Relaxed surfaces of Lu2OsAl3 (R-3m)

Miller indices refer to the conventional cell with roughly a = 5.4 Å, c = 13.0 Å. A slab's termination, or an adsorbate's site, needn't be the most stable one. Unless it was free, the lattice is the bulk crystal's, which may come from another functional.

A (10-11) slab (12 Al, 8 Lu and 4 Os atoms), relaxed in r2SCAN with the first 12 atoms held:
24
Lattice="5.3502 0 0 -2.6658 4.6388 0 0 0 31.1107" pbc="T T F"
Lu -1.291 3.843 11.995
Al 1.352 2.314 12.554
Lu 3.994 0.785 13.113
Al 1.352 0.766 14.741
Os 0.019 3.085 14.741
Al 2.694 3.085 14.741
Lu 4.059 0.747 16.37
Al -1.314 3.857 16.929
Lu 1.329 2.327 17.488
Al -1.314 2.309 19.116
Os -2.647 4.628 19.116
Al 0.028 4.628 19.116
Lu 1.43 2.268 7.768
Al 4.043 0.756 8.03
Lu -1.289 3.842 8.792
Al -0.005 1.531 10.334
Os 2.676 1.547 10.349
Al 1.355 3.88 10.334
Lu 1.439 2.263 20.763
Al 4.106 0.72 21.28
Lu -1.323 3.862 22.13
Os 2.665 1.554 23.161
Al 0.04 1.547 23.612
Al 1.363 3.833 23.612

A (10-11) slab (24 Al, 16 Lu and 8 Os atoms), relaxed in r2SCAN with the first 26 atoms held:
48
Lattice="5.3502 0 0 -0.0186 9.2776 0 0 0 32.739" pbc="T T F"
Lu 1.291 3.843 11.995
Lu 3.957 8.482 11.995
Al 3.999 2.314 12.554
Al 1.314 6.953 12.554
Lu 1.356 0.785 13.113
Lu 4.022 5.423 13.113
Al 3.999 0.766 14.741
Al 2.656 3.085 14.741
Os 5.332 3.085 14.741
Al 1.314 5.405 14.741
Os 2.647 7.724 14.741
Al 5.322 7.724 14.741
Lu 1.291 0.747 16.37
Lu 3.957 5.386 16.37
Al 1.314 3.857 16.929
Al 3.98 8.495 16.929
Lu 4.022 2.327 17.488
Lu 1.337 6.966 17.488
Al 1.314 2.309 19.116
Os 2.647 4.628 19.116
Al 5.322 4.628 19.116
Al 3.98 6.947 19.116
Al 2.638 9.267 19.116
Os 5.313 9.267 19.116
Lu 3.957 2.29 20.744
Lu 1.273 6.929 20.744
Lu 3.912 2.282 7.816
Al 1.3 0.905 8.084
Al 4.014 5.344 8.182
Lu 1.268 4.039 8.727
Lu 4.031 8.377 8.71
Al 0.006 1.54 10.331
Al 2.639 6.179 10.334
Al 1.313 8.496 10.297
Os 2.675 1.483 10.41
Al 3.97 3.859 10.368
Os 5.303 6.211 10.446
Al 1.275 0.719 21.315
Al 3.989 5.423 21.271
Lu 1.375 3.884 21.802
Lu 3.998 8.525 22.084
Os 2.607 1.783 23.295
Os 0.151 6.011 23.293
Al 4.037 3.873 23.548
Al 5.275 1.51 23.591
Al 2.743 6.228 23.596
Al 1.286 8.451 23.57
Lu 1.379 3.851 24.914

A (02-21) slab (30 Al, 20 Lu and 10 Os atoms), relaxed in r2SCAN:
60
Lattice="9.2615 0 0 3.1015 10.2605 0 0 0 26.6656" pbc="T T F"
Os 9.214 0.022 8.264
Lu 6.153 3.846 8.536
Lu 7.681 8.815 8.518
Al 6.845 0.751 8.612
Al 2.385 0.696 8.67
Al 8.47 5.848 8.666
Al 4.678 8.35 8.703
Al 3.21 3.248 8.818
Al 3.923 5.794 8.83
Lu 9.311 2.694 8.984
Lu 10.913 7.988 8.967
Os 4.612 1.301 9.857
Os 6.158 6.603 9.991
Lu 10.754 5.127 10.742
Lu 9.182 0.026 10.865
Al 2.311 2.133 11.033
Al 6.931 2.116 11.013
Al 7.761 4.664 10.978
Al 3.785 7.216 11.043
Al 8.547 7.211 10.982
Al 9.269 9.781 11.031
Lu 6.203 9.319 11.313
Lu 4.661 4.22 11.356
Os 9.252 2.843 12.206
Os 10.775 7.909 12.214
Lu 4.614 1.4 12.98
Lu 6.143 6.559 13.009
Al 1.54 0.934 13.333
Al 2.335 3.499 13.303
Al 6.941 3.478 13.324
Al 3.091 6.065 13.333
Al 8.502 8.651 13.342
Al 3.846 8.63 13.363
Lu 7.728 0.469 13.685
Lu 9.3 5.57 13.657
Os 4.667 4.22 14.452
Os 6.191 9.286 14.459
Lu 10.782 7.909 15.31
Lu 9.239 2.81 15.352
Al 6.174 2.348 15.635
Al 2.397 4.913 15.623
Al 3.87 9.996 15.633
Al 6.896 4.918 15.684
Al 7.682 7.465 15.688
Al 8.512 10.013 15.653
Lu 3.16 1.843 15.801
Lu 4.688 7.002 15.924
Os 9.285 5.526 16.675
Os 7.73 0.567 16.808
Lu 4.53 4.141 17.699
Lu 6.132 9.435 17.681
Al 2.259 6.335 17.836
Al 2.972 8.881 17.848
Al 0.695 1.172 17.996
Al 1.504 3.779 17.962
Al 6.973 6.281 18
Al 5.496 1.117 18.053
Lu 7.762 3.314 18.148
Lu 9.29 8.283 18.129
Os 3.127 1.846 18.402

A (11-23) slab (30 Al, 20 Lu and 10 Os atoms), relaxed in r2SCAN:
60
Lattice="9.2776 0 0 3.0746 10.2492 0 0 0 26.6584" pbc="T T F"
Al 4.071 5.856 7.774
Lu 8.434 4.453 8.503
Lu 9.943 9.629 8.486
Al 9.337 1.413 8.707
Al 5.411 3.901 8.689
Al 10.912 6.488 8.668
Al 6.894 9.075 8.67
Lu 2.437 3.341 8.879
Os 6.142 6.512 9.026
Lu 3.842 8.559 9.018
Os 4.642 1.184 9.139
Al 6.977 2.097 9.848
Al 8.529 7.215 9.824
Lu 2.352 0.699 10.766
Lu 3.875 5.822 10.787
Al 8.533 0.221 10.979
Os 9.183 2.826 11.05
Al 10.071 5.332 10.956
Os 10.773 7.918 10.986
Al 4.621 2.824 11.095
Al 6.163 7.944 11.099
Lu 6.935 4.856 11.316
Lu 8.474 9.99 11.334
Al 2.278 3.469 12.129
Al 3.83 8.615 12.168
Lu 6.989 2.125 13.069
Lu 8.51 7.24 13.071
Al 3.854 1.617 13.329
Os 4.593 4.192 13.33
Al 9.249 4.198 13.343
Al 5.391 6.742 13.329
Os 6.189 9.292 13.328
Al 10.812 9.285 13.315
Lu 0.719 1.109 13.589
Lu 2.272 6.244 13.588
Al 6.953 4.869 14.49
Al 8.505 10.015 14.529
Lu 2.309 3.494 15.324
Lu 3.847 8.628 15.342
Al 3.087 0.411 15.564
Os 7.803 0.408 15.608
Al 4.62 5.539 15.559
Al 8.452 3.013 15.68
Os 9.287 5.565 15.672
Al 9.989 8.152 15.703
Lu 5.356 2.536 15.892
Lu 6.908 7.661 15.872
Al 0.731 1.138 16.81
Al 2.254 6.269 16.834
Os 3.066 2.051 17.519
Lu 6.941 4.925 17.64
Os 4.64 6.971 17.632
Lu 8.345 10.143 17.779
Al 7.649 1.821 17.952
Al 3.889 4.409 17.989
Al 9.149 6.996 17.991
Al 5.371 9.583 17.97
Lu 10.118 3.855 18.173
Lu 11.626 9.031 18.155
Al 6.712 7.628 18.885

A (01-12) slab (24 Al, 16 Lu and 8 Os atoms), relaxed in r2SCAN:
48
Lattice="5.3502 0 0 0 10.719 0 0 0 30.3858" pbc="T T F"
Al 0.049 8.039 7.575
Os 2.865 8.039 8.081
Lu 3.979 5.475 8.551
Lu 3.979 10.604 8.551
Al 1.327 1.394 9.526
Al 1.327 3.966 9.526
Al 1.306 6.638 9.513
Al 1.306 9.441 9.513
Lu 4.084 2.68 10.495
Lu 4.051 8.039 10.474
Al 2.69 0.039 11.395
Al 2.69 5.32 11.395
Os 0.001 5.366 11.352
Os 0.001 10.713 11.352
Lu 1.351 2.68 12.379
Lu 1.328 8.039 12.382
Al 4.034 1.341 13.3
Al 4.034 4.019 13.3
Al 4.04 6.69 13.301
Al 4.04 9.388 13.301
Lu 1.393 0.005 14.224
Lu 1.393 5.355 14.224
Al 0.03 2.68 15.203
Os 2.714 2.68 15.205
Al 0.026 8.039 15.182
Os 2.692 8.039 15.181
Lu 4.013 5.364 16.161
Lu 4.013 10.714 16.161
Al 1.366 1.331 17.085
Al 1.366 4.029 17.085
Al 1.372 6.7 17.086
Al 1.372 9.378 17.086
Lu 4.078 2.68 18.004
Lu 4.055 8.039 18.007
Os 0.055 0.006 19.034
Os 0.055 5.354 19.034
Al 2.716 5.399 18.991
Al 2.716 10.68 18.991
Lu 1.355 2.68 19.912
Lu 1.322 8.039 19.89
Al 4.1 1.278 20.873
Al 4.1 4.081 20.873
Al 4.079 6.753 20.86
Al 4.079 9.325 20.86
Lu 1.428 0.115 21.834
Lu 1.428 5.244 21.834
Os 2.541 2.68 22.305
Al 0.007 2.68 22.811

A (21-31) slab (36 Al, 24 Lu and 12 Os atoms), relaxed in r2SCAN:
72
Lattice="5.3502 0 0 -0.0559 23.3423 0 0 0 25.6727" pbc="T T F"
Al 3.811 4.992 7.734
Lu 3.979 0.295 8.032
Lu 1.263 11.946 8
Al 0.076 3.036 8.441
Al 2.645 14.669 8.436
Al 1.395 8.892 8.493
Al 4.033 20.573 8.47
Os 2.695 2.904 8.788
Os -0.017 14.545 8.851
Lu 1.274 5.764 9.068
Lu 3.988 17.43 9.074
Al 3.933 12.519 9.338
Al 1.318 0.882 9.38
Lu 4.001 7.712 9.495
Lu 1.296 19.547 9.503
Al 1.324 16.329 10.08
Al 5.275 10.387 10.214
Os 2.61 10.509 10.241
Al 4.055 4.59 10.297
Al 2.602 22.094 10.259
Os 5.273 22.223 10.256
Lu 3.986 1.512 10.949
Lu 1.241 13.16 10.91
Al 1.3 8.267 11.05
Al 3.941 19.973 11.037
Lu 4.012 15.072 11.284
Lu 1.4 3.394 11.361
Os 2.642 17.791 11.789
Al 2.671 6.131 11.945
Al -0.029 17.822 11.871
Os 0.005 6.144 11.957
Al 3.976 11.949 12.024
Al 1.349 0.331 12.067
Lu 3.955 8.888 12.599
Lu 1.245 20.572 12.611
Al 1.287 15.676 12.796
Al 4.007 3.974 12.876
Lu 1.339 10.763 13.073
Lu 3.994 22.421 13.062
Al 1.318 7.702 13.648
Al 3.945 19.32 13.605
Al 2.623 13.519 13.728
Os 5.289 13.506 13.716
Al 5.323 1.829 13.802
Os 2.652 1.859 13.884
Lu 3.894 16.256 14.312
Lu 1.282 4.578 14.389
Al 3.994 11.384 14.623
Al 1.297 23.019 14.636
Lu 1.308 18.138 14.724
Lu 4.054 6.491 14.762
Os 2.684 9.142 15.431
Al 1.24 15.061 15.376
Os -0.035 20.77 15.417
Al 2.637 20.899 15.414
Al 0.019 9.264 15.458
Al 3.97 3.322 15.593
Lu 3.999 0.104 16.17
Lu 1.293 11.938 16.177
Al 1.361 7.131 16.335
Al 3.977 18.769 16.292
Lu 1.306 2.221 16.599
Lu 4.02 13.887 16.605
Os 5.311 5.106 16.821
Os 2.599 16.746 16.884
Al 2.649 4.982 17.236
Al 3.899 10.759 17.18
Al 5.218 16.614 17.232
Al 1.206 22.419 17.202
Lu 1.316 19.356 17.641
Lu 4.031 7.704 17.672
Al 1.483 14.659 17.939

A (11-20) slab (15 Al, 10 Lu and 5 Os atoms), relaxed in r2SCAN:
30
Lattice="5.3502 0 0 -0.0186 7.5729 0 0 0 28.6388" pbc="T T F"
Al 4.143 5.754 7.735
Lu 1.355 4.902 8.882
Al 2.623 7.567 8.911
Lu 4.06 2.775 8.951
Os -0.011 7.569 9.28
Al 1.362 1.954 10.174
Al 3.926 5.635 10.332
Os 2.655 3.709 11.548
Lu 4.036 0.951 11.638
Al 5.337 3.779 11.628
Lu 1.227 6.593 11.652
Al 1.331 1.908 12.99
Al 3.967 5.625 12.991
Lu 3.963 2.798 14.319
Lu 1.315 4.739 14.319
Al 2.645 7.554 14.319
Os 5.314 7.562 14.319
Al 1.331 1.908 15.649
Al 3.967 5.625 15.648
Lu 4.036 0.951 17.001
Al 5.337 3.779 17.01
Lu 1.227 6.593 16.987
Os 2.655 3.709 17.091
Al 3.926 5.635 18.307
Al 1.362 1.954 18.464
Os -0.011 7.569 19.359
Lu 4.06 2.775 19.688
Al 2.623 7.567 19.728
Lu 1.355 4.902 19.757
Al 4.143 5.754 20.904

A (12-32) slab (42 Al, 28 Lu and 14 Os atoms), relaxed in r2SCAN:
84
Lattice="9.2776 0 0 3.0639 13.8126 0 0 0 27.1017" pbc="T T F"
Al 1.586 6.81 7.706
Lu 7.086 2.083 8.088
Os 9.048 0.299 8.178
Lu 3.857 8.997 8.158
Al 0.854 2.531 8.344
Al 9.928 12.768 8.395
Al 3.836 5.851 8.51
Al 7.031 9.4 8.467
Lu 9.982 9.689 8.892
Lu 3.824 2.902 8.978
Al 2.991 11.737 9.23
Al 6.108 4.819 9.283
Os 1.559 4.797 9.415
Lu 8.537 6.791 9.592
Os 7.868 11.758 9.578
Lu 5.346 13.688 9.557
Al 5.325 0.4 10.064
Al 5.441 10.72 10.124
Al 8.494 3.832 10.172
Al 2.341 7.279 10.185
Lu 5.448 7.651 10.576
Lu 8.519 0.757 10.671
Os 6.158 2.743 10.905
Os 3.12 9.689 10.877
Al 1.533 2.74 11.046
Al 7.731 9.58 11.006
Lu 9.966 11.723 11.447
Lu 3.825 4.836 11.467
Al 3.838 1.72 11.842
Al 6.958 5.208 11.808
Al 10.037 8.616 11.846
Al 3.858 12.086 11.843
Lu 10.063 5.56 12.246
Lu 6.943 12.494 12.248
Os 1.565 0.691 12.73
Al 6.165 0.736 12.72
Al 3.075 7.628 12.696
Os 7.659 7.62 12.746
Lu 5.39 9.632 13.147
Lu 8.484 2.761 13.164
Al 8.503 10.011 13.548
Al 2.301 3.125 13.554
Al 5.402 6.568 13.551
Al 11.573 13.474 13.551
Lu 2.32 10.374 13.938
Lu 5.414 3.503 13.954
Os 3.145 5.515 14.356
Al 7.729 5.507 14.406
Al 4.639 12.4 14.382
Os 9.239 12.445 14.371
Lu 3.861 0.642 14.854
Lu 10.018 7.575 14.855
Al 6.947 1.049 15.259
Al 10.045 4.519 15.256
Al 3.846 7.927 15.294
Al 6.966 11.415 15.259
Lu 6.979 8.299 15.634
Lu 0.838 1.412 15.655
Al 3.073 3.556 16.096
Al 9.271 10.395 16.055
Os 7.684 3.447 16.224
Os 4.646 10.393 16.196
Lu 11.563 12.378 16.43
Lu 5.356 5.484 16.526
Al 8.463 5.856 16.917
Al 2.31 9.304 16.93
Al 5.363 2.416 16.978
Al 5.479 12.735 17.037
Os 2.937 1.378 17.524
Lu 2.268 6.344 17.51
Lu 8.522 13.26 17.544
Os 9.245 8.338 17.686
Al 4.696 8.317 17.818
Al 7.813 1.398 17.872
Lu 6.98 10.233 18.123
Lu 0.822 3.446 18.21
Al 3.773 3.735 18.635
Al 6.968 7.285 18.592
Al 0.876 0.367 18.707
Al 9.95 10.604 18.758
Lu 6.947 4.138 18.944
Os 11.034 12.837 18.924
Lu 3.718 11.053 19.014
Al 9.218 6.326 19.396

A (20-25) slab (36 Al, 24 Lu and 12 Os atoms), relaxed in r2SCAN:
72
Lattice="10.719 0 0 -2.6798 11.6637 0 0 0 25.6612" pbc="T T F"
Lu 5.812 5.024 7.933
Lu -0.087 5.002 7.978
Os 0.029 0.067 8.135
Al 1.36 2.275 8.336
Al 9.348 2.258 8.377
Al 6.743 2.273 8.508
Al 4.008 2.408 8.466
Al 5.351 8.028 8.476
Al 0.049 8.07 8.492
Lu -0.098 11.092 8.948
Lu 5.477 11.06 9.002
Lu 8.049 9.127 9.383
Os 8.107 4.267 9.484
Lu 2.707 9.096 9.534
Os 2.518 4.185 9.561
Al 5.348 0.634 10.116
Al 4.03 6.381 10.139
Al 1.341 6.448 10.188
Al -1.341 6.491 10.21
Al 6.693 6.482 10.286
Al -0.02 0.677 10.379
Lu 5.367 3.645 10.861
Lu -0.004 3.682 10.92
Os 5.301 8.588 11.079
Os 0.04 8.548 11.151
Lu 2.702 1.882 11.305
Lu 8.005 1.868 11.318
Al 1.323 10.749 11.817
Al -1.321 10.725 11.943
Al 4.03 10.75 11.851
Al 2.705 4.912 12.007
Al 8.022 4.93 12.022
Al 6.683 10.71 11.952
Lu 2.69 7.903 12.54
Lu 8.044 7.966 12.551
Os 0.002 1.283 12.802
Os 5.357 1.145 12.859
Lu 5.355 6.127 13.111
Lu -0.01 6.19 13.121
Al 5.377 9.163 13.639
Al 4 3.368 13.718
Al 6.716 3.382 13.709
Al -0.025 9.18 13.655
Al 1.357 3.344 13.844
Al 9.369 3.342 13.81
Lu 8.073 0.561 14.343
Lu 2.658 0.546 14.356
Os 2.639 5.545 14.51
Os 8.098 5.504 14.582
Lu 2.684 10.41 14.741
Lu 8.031 10.448 14.8
Al 5.379 1.752 15.282
Al 6.705 7.61 15.375
Al 0.011 1.795 15.545
Al 1.339 7.644 15.474
Al 4.021 7.602 15.451
Al -1.35 7.711 15.522
Lu -0.027 4.996 16.127
Os 0.162 9.907 16.1
Os 5.292 9.825 16.177
Lu 5.35 4.965 16.278
Lu 2.778 3 16.713
Lu 7.922 3.032 16.659
Al 1.352 0.02 17.195
Al 9.336 0.155 17.153
Al 2.631 6.022 17.169
Al 8.048 6.065 17.185
Al 4 0.154 17.325
Al 6.731 0.17 17.284
Os 5.331 2.362 17.526
Lu 2.767 9.09 17.683
Lu 7.586 9.068 17.728
